Relaxed crystal structures

LiZn(CO3)(OH) (Pmn21), relaxed in r2SCAN:
{"group": "Pmn2_1", "cell": {"a": 3.307, "b": 5.292, "c": 9.53}, "sites": [["Li", "2a", 0, 0.1671, 0], ["Zn", "2a", 0, 0.4298, 0.3379], ["H", "2a", 0, 0.6287, 0.0288], ["C", "2a", 0, 0.9412, 0.2715], ["O", "2a", 0, 0.1485, 0.1996], ["O", "2a", 0, 0.526, 0.9434], ["O", "2a", 0, 0.728, 0.2078], ["O", "2a", 0, 0.9545, 0.4061]]}

Li2Zn2(CO3)3 (R32), relaxed in r2SCAN:
{"group": "R32", "cell": {"a": 4.694, "c": 23.843}, "sites": [["Li", "6c", 0, 0, 0.1346], ["Zn", "6c", 0, 0, 0.2819], ["C", "3a", 0, 0, 0], ["C", "6c", 0, 0, 0.4377], ["O", "9d", 0.2739, 0, 0], ["O", "18f", 0.0492, 0.645, 0.1051]]}

Li2Zn2(CO3)3 (C2), relaxed in r2SCAN:
{"group": "C2", "cell": {"a": 8.16, "b": 4.721, "c": 8.686, "beta": 116.5}, "sites": [["Li", "4c", 0.1859, 0, 0.4055], ["Zn", "4c", 0.2392, 0.5032, 0.158], ["C", "2a", 0, 1.0054, 0], ["C", "4c", 0.0197, 0.5093, 0.6819], ["O", "2a", 0, 0.7321, 0], ["O", "4c", 0.0303, 0.78, 0.6872], ["O", "4c", 0.1343, 0.1431, 0.9969], ["O", "4c", 0.1335, 0.3923, 0.3396], ["O", "4c", 0.1532, 0.3596, 0.6896]]}

LiHCO3 (C2), relaxed in r2SCAN:
{"group": "C2", "cell": {"a": 8.525, "b": 4.483, "c": 6.459, "beta": 100.73}, "sites": [["Li", "4c", 0.227, 0.98, 0.849], ["H", "4c", 0.9308, 0.1406, 0.7115], ["C", "4c", 0.0377, 0.5188, 0.7723], ["O", "4c", 1.0237, 0.7945, 0.7544], ["O", "4c", 0.9055, 0.3551, 0.6943], ["O", "4c", 0.1622, 0.3845, 0.8609]]}
